Relaxed structures from a DFT study of interstitial C near the interface of SiO2 on the polar faces of 4H-SiC

They can include metastable forms and reference structures, such as a clean host or a free molecule. Learned potentials proposed many of the starting structures, and made any amorphous part.

A periodic cell (C92H8O63Si120, charge +1, net moment 1 μB), relaxed in r2SCAN:
283
Lattice="11.0972 0 0 -0.4268 11.089 0 -0.8096 0.6209 25.9901" pbc="T T T"
C 4.074 4.637 0.49
C 4.939 1.637 0.627
C 3.184 7.626 0.609
C 10.863 0.108 0.739
C 7.973 1.039 0.71
C 1.896 2.382 0.736
C 0.983 5.302 0.708
C 6.172 6.865 0.678
C 8.291 9.024 0.682
C 2.328 10.559 0.734
C 10.025 3.05 0.762
C 7.045 3.891 0.751
C 9.196 6.068 0.793
C 0.195 8.288 0.783
C 5.315 9.815 0.762
Si 2.766 5.855 1.147
Si 3.635 2.9 1.208
Si 7.047 10.319 1.241
Si 6.608 2.175 1.314
Si 5.752 5.133 1.268
Si 7.866 7.321 1.331
Si 4.891 8.084 1.309
Si 1.907 8.818 1.319
Si 4.043 11.042 1.333
Si 1.47 0.659 1.351
Si 0.616 3.578 1.356
Si 8.751 4.32 1.359
Si -0.213 6.586 1.414
Si 9.996 9.498 1.355
Si 9.648 1.361 1.464
C 3.631 2.9 3.139
C 2.763 5.847 3.107
C 1.482 0.667 3.236
C 6.612 2.153 3.206
C 0.631 3.61 3.239
C 8.752 4.365 3.233
C 5.743 5.116 3.172
C 7.889 7.321 3.219
C 4.892 8.071 3.197
C 1.916 8.806 3.213
C 10.014 9.521 3.243
C 7.049 10.309 3.167
C 4.047 11.035 3.216
C 9.622 1.384 3.301
C -0.207 6.575 3.272
Si 6.187 0.427 3.82
Si 3.196 1.178 3.822
Si 8.328 2.638 3.839
Si 5.324 3.392 3.803
Si 2.351 4.131 3.79
Si 7.451 5.596 3.831
Si 4.461 6.343 3.802
Si 1.51 7.074 3.832
Si 6.604 8.572 3.815
Si 3.619 9.303 3.834
Si 0.228 1.895 3.893
Si 10.461 4.847 3.865
Si 9.594 7.805 3.87
Si 0.632 10.027 3.859
Si 8.739 10.751 3.873
C 6.187 0.419 5.716
C 3.197 1.173 5.73
C 8.346 2.644 5.711
C 5.33 3.386 5.706
C 2.352 4.134 5.707
C 7.454 5.597 5.732
C 4.466 6.346 5.717
C 1.507 7.076 5.738
C 6.6 8.567 5.724
C 3.617 9.296 5.733
C 0.224 1.899 5.776
C 10.463 4.856 5.751
C 9.596 7.809 5.76
C 0.634 10.031 5.765
C 8.736 10.758 5.764
Si 6.643 2.155 6.274
Si 3.619 2.903 6.328
Si 8.751 4.368 6.342
Si 5.739 5.113 6.34
Si 7.875 7.33 6.349
Si 4.048 11.015 6.33
Si 1.499 0.67 6.386
Si 9.603 1.4 6.357
Si 0.655 3.632 6.362
Si 2.776 5.846 6.37
Si -0.202 6.582 6.357
Si 4.895 8.069 6.359
Si 1.919 8.799 6.375
Si 10.021 9.534 6.385
Si 7.024 10.281 6.374
C 6.679 2.159 8.124
C 9.605 1.397 8.24
C 3.625 2.888 8.237
C 8.758 4.371 8.229
C 5.73 5.113 8.241
C -0.2 6.587 8.242
C 7.866 7.337 8.234
C 4.044 11.018 8.236
C 1.495 0.672 8.294
C 0.664 3.63 8.252
C 2.771 5.837 8.285
C 4.89 8.074 8.27
C 1.919 8.801 8.279
C 10.016 9.539 8.28
C 7.016 10.287 8.284
Si 4.985 1.675 8.639
Si 10.055 3.113 8.837
Si 7.022 3.875 8.792
Si 9.174 6.125 8.817
Si 7.903 0.926 8.873
Si 1.928 2.402 8.916
Si 4.04 4.591 8.92
Si 1.06 5.35 8.908
Si 6.165 6.836 8.885
Si 3.193 7.564 8.918
Si 0.203 8.305 8.897
Si 8.297 9.05 8.899
Si 5.305 9.801 8.923
Si 2.345 10.526 8.909
Si -0.651 11.267 8.901
C 5.279 1.755 10.409
C 10.038 3.103 10.707
C 7.015 3.892 10.66
C 9.16 6.137 10.675
C 7.925 0.917 10.809
C 1.852 2.411 10.847
C 1.039 5.346 10.831
C 6.151 6.824 10.792
C 3.18 7.56 10.838
C 0.17 8.289 10.797
C 8.274 9.05 10.802
C 2.279 10.487 10.818
C -0.667 11.266 10.803
C 4.018 4.578 10.86
C 5.277 9.799 10.858
Si 8.751 4.385 11.105
Si 1.449 0.664 11.437
C 4.4 1.516 11.355
Si 6.8 2.233 11.449
Si 5.758 5.087 11.404
Si -0.271 6.564 11.414
Si 7.867 7.302 11.398
Si 1.857 8.761 11.445
Si 9.994 9.54 11.408
Si 9.617 1.424 11.459
Si 0.56 3.639 11.474
Si 2.743 5.847 11.484
Si 4.889 8.043 11.489
Si 7.005 10.286 11.456
Si 3.394 3.016 11.712
Si 3.903 10.79 11.674
C 8.715 4.335 12.832
C 1.462 0.673 13.296
C 5.792 5.072 13.284
C -0.312 6.529 13.32
C 7.879 7.266 13.297
C 1.851 8.781 13.327
C 9.995 9.556 13.279
C 7.001 10.275 13.343
C 9.566 1.448 13.442
C 6.574 2.165 13.356
C 0.53 3.626 13.435
C 2.75 5.854 13.398
C 4.896 8.036 13.438
C 3.977 10.905 13.547
C 3.508 2.957 13.621
Si 7.611 5.435 13.813
Si 8.338 2.877 13.9
Si 10.164 4.791 13.876
Si 1.386 7.066 13.94
Si 9.571 7.813 13.871
Si 0.592 10.036 13.92
Si 6.152 0.405 13.998
Si 0.202 1.871 14.025
Si 5.324 3.42 14.002
Si 4.528 6.283 13.956
Si 6.642 8.517 13.989
Si 8.71 10.771 13.951
Si 3.126 1.131 14.053
Si 2.176 4.223 14.142
Si 3.521 9.158 14.125
C 8.683 4.401 15.162
H 1.23 7.14 15.388
O 9.513 7.948 15.5
O 6.072 0.487 15.604
O 5.545 3.617 15.623
O 4.759 6.134 15.579
O 6.968 8.566 15.617
O 0.632 10.206 15.565
O 8.714 10.52 15.581
O 2.919 1.007 15.673
O 0.403 1.657 15.681
O 1.854 4.527 15.729
O 3.274 8.87 15.718
H 8.654 4.432 16.249
Si 8.466 9.011 16.163
Si 1.482 0.531 16.28
Si 5.155 4.89 16.558
H 10.396 1.811 17.134
Si 6.215 0.758 17.182
Si 2.345 5.115 17.169
O 2.409 6.726 17.187
Si 3.049 8.215 17.199
O 7.444 1.789 17.344
O 3.826 4.507 17.391
O 6.225 5.284 17.691
O 8.738 8.966 17.727
O 4.875 1.461 17.776
O 4.525 8.157 17.832
O 6.054 10.396 17.867
O 1.181 11.495 17.874
O 10.01 1.552 17.982
O 2.069 9.103 18.125
Si 8.596 2.168 18.415
O 1.467 4.553 18.396
O 8.702 3.792 18.529
O 8.937 6.495 18.722
Si 5.561 9.065 18.665
Si 8.376 7.998 18.971
Si 1.454 10.325 18.994
O 6.764 8.069 19.069
Si 4.541 2.211 19.182
O 2.974 2.577 19.314
Si 5.863 5.043 19.297
O 5.464 3.488 19.444
Si 8.692 5.088 19.506
Si 1.865 3.67 19.713
O 0.034 10.017 19.677
O 8.146 1.458 19.796
H 4.807 5.933 19.769
O 4.83 9.56 20
O 7.217 5.239 20.16
O 2.483 10.676 20.213
O 4.962 1.158 20.323
O 0.512 2.967 20.258
O 9.018 8.605 20.308
O 9.801 4.875 20.653
Si 4.04 10.764 20.706
O 2.43 4.628 20.919
Si 10.068 9.705 20.851
Si 8.652 1.179 21.301
Si -0.536 3.611 21.331
O 9.246 11.008 21.34
O 1.056 6.709 21.75
O 9.482 2.501 21.754
O -0.238 9.04 22.095
O 7.334 0.93 22.22
Si 1.641 5.258 22.196
O 4.509 10.656 22.252
O 0.389 4.242 22.526
Si 0.197 7.646 22.756
Si 5.616 11.518 23.081
O 9.968 6.801 23.188
O 2.525 5.534 23.522
O 5.225 1.575 23.836
O 1.145 7.921 24.047
O 8.836 4.465 24.084
O 4.099 3.705 24.201
O 2.62 1.586 24.347
O 9.788 2.036 24.304
O 5.092 5.988 24.296
O 3.947 8.18 24.251
O 6.69 8.246 24.255
O 2.402 10.117 24.315
O 8.715 10.379 24.311
O 6.163 10.652 24.318
O 0.008 11.228 24.31
Si 9.597 5.881 24.455
Si 3.687 5.183 24.596
Si 4.07 2.212 24.734
Si 2.453 8.562 24.748
Si 5.334 7.514 24.797
Si 7.328 9.667 24.819
Si 1.507 11.316 24.879
Si 9.644 11.624 24.864
Si 8.812 3.124 25.023
O 7.462 2.138 25.303
O -0.086 5.664 25.27
O 8.562 6.777 25.337
H 1.004 3.014 25.63
H 6.267 4.504 25.646
H -0.635 8.862 25.678
H 4.471 10.443 25.66

A periodic cell (C92H8O63Si120, charge +1, net moment 1 μB), relaxed in r2SCAN:
283
Lattice="11.0972 0 0 -0.4268 11.089 0 -0.8096 0.6209 25.9901" pbc="T T T"
C 4.061 4.618 0.495
C 4.926 1.621 0.632
C 3.171 7.605 0.605
C 10.848 0.095 0.747
C 7.961 1.024 0.715
C 1.884 2.367 0.748
C 0.97 5.285 0.714
C 6.164 6.841 0.674
C 8.277 9.005 0.679
C 2.314 10.543 0.737
C 10.014 3.035 0.773
C 7.036 3.874 0.756
C 9.183 6.047 0.803
C 0.174 8.267 0.772
C 5.302 9.799 0.761
Si 3.624 2.884 1.218
Si 2.753 5.835 1.151
Si 7.037 10.301 1.234
Si 6.596 2.162 1.317
Si 5.74 5.112 1.273
Si 7.854 7.301 1.331
Si 4.883 8.06 1.294
Si 1.885 8.796 1.301
Si 4.03 11.026 1.333
Si 1.456 0.645 1.356
Si 0.604 3.564 1.369
Si 8.738 4.299 1.376
Si -0.227 6.567 1.418
Si 9.981 9.48 1.352
Si 9.632 1.349 1.477
C 2.748 5.825 3.117
C 1.463 0.654 3.245
C 6.595 2.141 3.208
C 3.617 2.882 3.156
C 5.73 5.089 3.182
C 7.876 7.301 3.221
C 4.889 8.038 3.177
C 1.887 8.78 3.189
C 10.001 9.503 3.241
C 7.044 10.289 3.161
C 4.034 11.011 3.226
C 9.599 1.375 3.318
C 0.617 3.596 3.255
C 8.733 4.339 3.255
C -0.225 6.555 3.277
Si 6.194 0.416 3.799
Si 3.174 1.166 3.829
Si 5.308 3.367 3.828
Si 2.337 4.11 3.815
Si 7.437 5.578 3.842
Si 4.449 6.314 3.801
Si 1.491 7.053 3.833
Si 6.594 8.553 3.809
Si 3.595 9.247 3.779
Si 0.205 1.885 3.908
Si 8.293 2.618 3.88
Si 10.441 4.829 3.882
Si 9.581 7.789 3.874
Si 0.617 10.01 3.854
Si 8.733 10.736 3.876
C 6.209 0.402 5.695
C 5.309 3.36 5.742
C 2.343 4.107 5.74
C 7.439 5.583 5.742
C 4.456 6.312 5.715
C 1.486 7.061 5.741
C 6.594 8.552 5.723
C 3.592 9.205 5.651
C 3.189 1.138 5.763
C 0.194 1.893 5.79
C 8.28 2.619 5.773
C 10.437 4.84 5.768
C 9.585 7.799 5.764
C 0.623 10.02 5.76
C 8.739 10.747 5.764
Si 4.062 10.918 6.105
Si 4.893 8.027 6.338
Si 1.462 0.658 6.399
Si 9.568 1.392 6.385
Si 6.566 2.12 6.382
Si 3.618 2.877 6.396
Si 0.634 3.625 6.384
Si 8.722 4.351 6.372
Si 5.73 5.091 6.358
Si 2.76 5.837 6.378
Si -0.221 6.569 6.367
Si 7.869 7.314 6.358
Si 1.902 8.789 6.365
Si 10.017 9.522 6.391
Si 7.046 10.26 6.374
C 4.395 10.665 7.889
C -0.214 6.593 8.25
C 7.872 7.328 8.242
C 1.363 0.724 8.295
C 9.532 1.415 8.264
C 6.542 2.117 8.291
C 3.579 2.952 8.311
C 0.627 3.653 8.269
C 8.724 4.362 8.255
C 5.725 5.097 8.251
C 2.748 5.885 8.285
C 4.908 8.012 8.252
C 1.918 8.842 8.278
C 10.037 9.54 8.284
C 7.123 10.268 8.28
C 4.087 0.313 8.693
Si 9.165 6.116 8.84
Si 7.858 0.927 8.947
Si 10.025 3.122 8.868
Si 6.998 3.862 8.859
Si 4.014 4.669 8.94
Si 1.046 5.368 8.925
Si 6.185 6.798 8.9
Si 3.192 7.602 8.935
Si 0.202 8.304 8.91
Si 8.355 9.029 8.917
Si 5.519 9.642 8.924
Si 10.359 11.293 8.925
Si 1.875 2.438 8.954
Si 2.072 10.562 9.015
Si 4.877 1.891 9.14
C 10.043 3.115 10.733
C 6.982 3.871 10.715
C 9.159 6.136 10.691
C 1.046 5.367 10.838
C 6.164 6.849 10.798
C 3.186 7.602 10.84
C 0.189 8.314 10.805
C 8.297 9.06 10.813
C 5.312 9.812 10.803
C -0.692 11.299 10.821
C 7.863 0.949 10.859
C 1.901 2.435 10.864
C 4.026 4.648 10.851
C 2.276 10.545 10.869
C 4.885 1.743 11.002
Si 8.73 4.377 11.137
Si 5.765 5.117 11.424
Si -0.265 6.581 11.424
Si 7.88 7.315 11.414
Si 10.008 9.563 11.427
Si 1.436 0.715 11.464
Si 9.574 1.452 11.492
Si 6.623 2.208 11.537
Si 0.591 3.65 11.49
Si 2.752 5.878 11.487
Si 4.896 8.082 11.483
Si 1.879 8.809 11.469
Si 7.024 10.302 11.468
Si 4.011 11.036 11.487
Si 3.576 2.961 11.583
C 8.731 4.359 12.862
C 1.461 0.706 13.309
C 5.807 5.104 13.302
C -0.293 6.56 13.324
C 7.893 7.293 13.307
C 1.865 8.818 13.334
C 10.009 9.582 13.294
C 0.554 3.654 13.441
C 2.771 5.888 13.392
C 4.912 8.081 13.421
C 7.012 10.3 13.35
C 4.012 11.002 13.41
C 9.577 1.478 13.469
C 6.626 2.205 13.452
C 3.565 2.957 13.524
Si 7.63 5.463 13.835
Si 8.356 2.908 13.942
Si 10.188 4.823 13.888
Si 1.407 7.096 13.94
Si 9.587 7.839 13.88
Si 0.605 10.07 13.929
Si 6.161 0.446 14
Si 3.154 1.169 13.999
Si 0.216 1.904 14.039
Si 5.342 3.442 14.018
Si 4.545 6.325 13.956
Si 6.655 8.547 13.991
Si 8.721 10.8 13.965
Si 2.229 4.229 14.093
Si 3.549 9.239 14.062
C 8.72 4.445 15.19
H 1.237 7.168 15.385
O 9.526 7.969 15.509
O 6.028 0.427 15.61
O 2.956 1.031 15.626
O 5.509 3.664 15.643
O 4.783 6.198 15.582
O 6.977 8.582 15.621
O 0.653 10.239 15.572
O 8.719 10.538 15.593
O 0.433 1.695 15.695
O 1.96 4.519 15.7
O 3.323 8.961 15.674
Si 8.472 9.027 16.168
Si 1.525 0.569 16.265
H 8.703 4.493 16.275
Si 5.172 4.955 16.567
H 10.407 1.797 17.141
Si 2.376 5.164 17.141
O 2.421 6.779 17.125
Si 3.074 8.268 17.142
Si 6.214 0.75 17.173
O 7.443 1.788 17.313
O 3.86 4.602 17.438
O 6.258 5.325 17.695
O 8.738 8.974 17.732
O 4.879 1.456 17.774
O 4.541 8.186 17.801
O 1.642 0.445 17.862
O 6.084 10.409 17.887
O 10.003 1.542 17.982
O 2.095 9.142 18.087
Si 8.587 2.165 18.397
O 1.48 4.6 18.361
O 8.698 3.787 18.523
O 8.936 6.491 18.709
Si 5.57 9.075 18.661
Si 8.377 7.994 18.966
Si 1.468 10.348 18.97
O 6.766 8.074 19.08
Si 4.55 2.227 19.169
O 2.987 2.614 19.284
Si 5.875 5.057 19.293
O 5.486 3.496 19.421
Si 8.694 5.086 19.496
Si 1.874 3.707 19.674
O 0.048 10.023 19.655
O 8.129 1.46 19.783
H 4.822 5.941 19.78
O 4.824 9.57 19.989
O 0.524 2.992 20.214
O 7.226 5.241 20.166
O 2.483 10.691 20.205
O 4.954 1.18 20.324
O 9.038 8.591 20.299
O 9.805 4.876 20.642
Si 4.04 10.779 20.693
Si 10.08 9.704 20.827
O 2.432 4.651 20.897
Si 8.654 1.175 21.28
Si -0.525 3.607 21.301
O 9.243 11 21.314
O 9.502 2.488 21.729
O 1.043 6.705 21.747
O -0.236 9.041 22.084
O 7.343 0.932 22.22
Si 1.639 5.256 22.181
O 4.509 10.666 22.241
O 0.396 4.229 22.507
Si 0.184 7.643 22.749
Si 5.62 11.518 23.073
O 9.956 6.799 23.197
O 2.517 5.527 23.516
O 5.228 1.567 23.846
O 1.131 7.912 24.043
O 8.832 4.45 24.088
O 4.08 3.689 24.204
O 2.614 1.568 24.35
O 9.778 2.023 24.307
O 5.082 5.967 24.296
O 3.939 8.162 24.251
O 6.681 8.229 24.252
O 2.396 10.101 24.322
O 8.708 10.363 24.315
O 6.158 10.639 24.308
O -0.002 11.214 24.318
Si 9.588 5.869 24.457
Si 3.672 5.168 24.593
Si 4.063 2.196 24.736
Si 2.443 8.543 24.743
Si 5.327 7.492 24.792
Si 7.318 9.651 24.813
Si 1.498 11.301 24.881
Si 9.632 11.612 24.867
Si 8.804 3.111 25.029
O 7.456 2.124 25.311
O -0.097 5.651 25.276
O 8.543 6.747 25.346
H 0.993 3.004 25.642
H 6.264 4.493 25.651
H -0.67 8.833 25.668
H 4.457 10.436 25.658

A periodic cell (C92H8O63Si120, charge +2), relaxed in r2SCAN:
283
Lattice="11.0972 0 0 -0.4268 11.089 0 -0.8096 0.6209 25.9901" pbc="T T T"
C 4.075 4.636 0.491
C 4.94 1.637 0.628
C 3.185 7.625 0.609
C 10.865 0.108 0.739
C 7.974 1.038 0.71
C 1.898 2.382 0.737
C 0.984 5.302 0.707
C 6.173 6.865 0.678
C 8.292 9.024 0.682
C 2.329 10.558 0.735
C 10.026 3.05 0.763
C 7.046 3.891 0.752
C 9.197 6.068 0.793
C 0.197 8.288 0.784
C 5.315 9.815 0.764
Si 2.767 5.855 1.142
Si 3.637 2.9 1.205
Si 7.048 10.318 1.235
Si 1.471 0.659 1.348
Si 6.609 2.175 1.311
Si 5.752 5.133 1.264
Si 7.867 7.321 1.327
Si 4.891 8.084 1.305
Si 1.909 8.818 1.315
Si 4.044 11.042 1.33
Si 0.617 3.579 1.353
Si 8.752 4.32 1.356
Si -0.211 6.586 1.411
Si 9.997 9.497 1.351
Si 9.65 1.36 1.461
C 3.632 2.9 3.142
C 2.764 5.846 3.11
C 1.483 0.667 3.239
C 6.613 2.153 3.208
C 0.633 3.61 3.242
C 8.753 4.364 3.235
C 5.744 5.116 3.173
C 7.89 7.32 3.219
C 4.893 8.071 3.199
C 1.918 8.805 3.215
C 10.015 9.521 3.243
C 7.051 10.309 3.167
C 4.048 11.035 3.218
C 9.623 1.384 3.302
C -0.206 6.574 3.273
Si 6.189 0.426 3.814
Si 3.198 1.179 3.818
Si 8.329 2.637 3.836
Si 5.325 3.392 3.798
Si 2.353 4.13 3.787
Si 7.453 5.596 3.826
Si 4.462 6.342 3.797
Si 1.511 7.073 3.828
Si 6.606 8.571 3.809
Si 3.62 9.303 3.83
Si 0.229 1.895 3.889
Si 10.462 4.847 3.862
Si 9.596 7.805 3.865
Si 0.633 10.026 3.855
Si 8.741 10.75 3.868
C 6.19 0.419 5.718
C 3.199 1.173 5.737
C 8.345 2.643 5.715
C 5.332 3.386 5.71
C 2.355 4.133 5.716
C 7.456 5.597 5.733
C 4.466 6.345 5.718
C 1.508 7.076 5.739
C 6.601 8.566 5.724
C 3.619 9.297 5.739
C 0.224 1.898 5.778
C 10.464 4.855 5.753
C 9.597 7.809 5.76
C 0.635 10.031 5.765
C 8.738 10.757 5.764
Si 6.644 2.153 6.267
Si 3.624 2.903 6.322
Si 8.751 4.368 6.337
Si 5.741 5.115 6.334
Si 7.876 7.33 6.344
Si 4.052 11.015 6.321
Si 1.497 0.669 6.381
Si 9.604 1.398 6.351
Si 0.654 3.631 6.358
Si 2.776 5.848 6.365
Si -0.202 6.582 6.352
Si 4.898 8.067 6.352
Si 1.918 8.798 6.37
Si 10.021 9.533 6.38
Si 7.028 10.277 6.367
C 6.673 2.155 8.134
C 9.604 1.396 8.24
C 8.755 4.368 8.233
C 5.731 5.114 8.242
C -0.202 6.587 8.242
C 7.866 7.336 8.234
C 1.496 0.673 8.296
C 3.632 2.89 8.259
C 0.664 3.631 8.254
C 2.769 5.839 8.285
C 4.891 8.068 8.269
C 1.918 8.801 8.279
C 10.017 9.539 8.28
C 7.019 10.284 8.284
C 4.051 11.014 8.252
Si 4.98 1.668 8.603
Si 10.054 3.112 8.833
Si 7.021 3.876 8.785
Si 9.172 6.125 8.814
Si 7.909 0.92 8.866
Si 1.921 2.402 8.914
Si 4.039 4.607 8.916
Si 1.057 5.352 8.906
Si 6.168 6.835 8.882
Si 3.192 7.565 8.914
Si 0.201 8.304 8.893
Si 8.301 9.047 8.897
Si 5.315 9.784 8.914
Si 2.339 10.523 8.902
Si -0.652 11.265 8.898
C 5.262 1.73 10.456
C 10.033 3.098 10.708
C 6.981 3.871 10.663
C 9.151 6.131 10.674
C 7.908 0.911 10.81
C 1.852 2.412 10.847
C 1.034 5.348 10.831
C 6.15 6.821 10.792
C 3.179 7.565 10.837
C 0.168 8.291 10.796
C 8.274 9.047 10.802
C 2.282 10.498 10.815
C -0.673 11.267 10.802
C 4.01 4.591 10.86
C 5.282 9.791 10.852
Si 8.744 4.379 11.105
C 4.384 1.537 11.341
Si 1.441 0.667 11.442
Si 5.748 5.093 11.414
Si -0.276 6.564 11.416
Si 7.865 7.3 11.402
Si 1.853 8.758 11.448
Si 9.992 9.539 11.412
Si 9.616 1.422 11.466
Si 6.84 2.236 11.503
Si 0.551 3.646 11.478
Si 2.732 5.859 11.487
Si 4.889 8.033 11.492
Si 7.01 10.274 11.464
Si 3.357 3.063 11.715
Si 3.902 10.745 11.661
C 8.705 4.33 12.832
C 1.459 0.675 13.294
C 5.79 5.074 13.286
C -0.315 6.531 13.319
C 7.877 7.266 13.299
C 1.85 8.786 13.325
C 9.994 9.556 13.28
C 7.002 10.274 13.346
C 9.565 1.448 13.447
C 6.581 2.167 13.378
C 0.528 3.628 13.434
C 2.747 5.858 13.399
C 4.895 8.04 13.438
C 3.982 10.924 13.517
C 3.513 2.955 13.604
Si 7.609 5.438 13.818
Si 8.346 2.88 13.921
Si 10.161 4.796 13.874
Si 1.381 7.07 13.944
Si 9.568 7.815 13.877
Si 0.588 10.039 13.925
Si 6.158 0.404 14.007
Si 3.12 1.133 14.047
Si 0.203 1.872 14.031
Si 5.327 3.426 14.011
Si 4.526 6.287 13.964
Si 6.642 8.516 13.996
Si 8.712 10.769 13.96
Si 2.17 4.231 14.146
Si 3.519 9.158 14.123
C 8.685 4.408 15.166
H 1.224 7.147 15.391
O 9.511 7.948 15.502
O 6.051 0.474 15.607
O 5.536 3.622 15.626
O 4.766 6.14 15.581
O 6.968 8.565 15.62
O 0.632 10.211 15.564
O 8.713 10.518 15.585
O 2.924 1.003 15.662
O 0.413 1.663 15.68
O 1.859 4.524 15.728
O 3.277 8.887 15.712
Si 8.466 9.009 16.174
Si 1.487 0.534 16.287
H 8.664 4.444 16.252
Si 5.155 4.897 16.569
Si 6.216 0.753 17.189
H 10.415 1.843 17.163
Si 2.343 5.122 17.175
O 2.409 6.734 17.165
Si 3.051 8.223 17.2
O 7.452 1.779 17.327
O 3.823 4.515 17.392
O 6.228 5.287 17.696
O 8.739 8.964 17.733
O 4.879 1.462 17.776
O 4.529 8.159 17.822
O 6.059 10.39 17.865
O 1.188 11.5 17.875
O 10.011 1.549 17.988
O 2.069 9.11 18.118
Si 8.593 2.166 18.414
O 1.464 4.559 18.397
O 8.697 3.79 18.516
O 8.936 6.49 18.715
Si 5.562 9.062 18.668
Si 8.376 7.991 18.978
Si 1.452 10.326 19
O 6.764 8.065 19.069
Si 4.542 2.21 19.185
O 2.976 2.582 19.304
Si 5.867 5.042 19.306
O 5.467 3.486 19.441
Si 8.696 5.083 19.502
Si 1.866 3.672 19.715
O 0.029 10.015 19.669
O 8.134 1.458 19.791
H 4.811 5.934 19.774
O 4.822 9.557 19.995
O 7.224 5.234 20.163
O 2.479 10.674 20.218
O 4.959 1.155 20.322
O 0.516 2.962 20.255
O 9.021 8.597 20.312
O 9.809 4.869 20.642
Si 4.038 10.761 20.709
Si 10.067 9.703 20.85
O 2.432 4.63 20.918
Si 8.648 1.177 21.296
Si -0.533 3.605 21.328
O 9.241 11.006 21.331
O 9.48 2.498 21.747
O 1.057 6.709 21.75
O -0.234 9.043 22.093
O 7.333 0.927 22.219
Si 1.64 5.258 22.195
O 4.51 10.652 22.252
O 0.389 4.239 22.523
Si 0.199 7.647 22.754
Si 5.617 11.515 23.081
O 9.969 6.803 23.188
O 2.523 5.532 23.523
O 5.225 1.571 23.838
O 1.144 7.923 24.047
O 8.835 4.467 24.086
O 4.104 3.705 24.203
O 9.788 2.037 24.304
O 5.094 5.987 24.298
O 3.948 8.18 24.251
O 6.694 8.243 24.256
O 2.407 10.118 24.317
O 8.717 10.377 24.312
O 6.164 10.65 24.32
O 0.009 11.226 24.311
O 2.619 1.589 24.35
Si 9.599 5.882 24.453
Si 3.688 5.182 24.592
Si 4.071 2.211 24.732
Si 2.454 8.562 24.744
Si 5.336 7.513 24.794
Si 7.33 9.665 24.816
Si 1.508 11.317 24.877
Si 9.645 11.624 24.86
Si 8.812 3.124 25.02
O 7.463 2.138 25.305
O -0.085 5.661 25.271
O 8.567 6.779 25.339
H 1.006 3.014 25.632
H 6.268 4.504 25.647
H -0.632 8.861 25.679
H 4.471 10.444 25.661
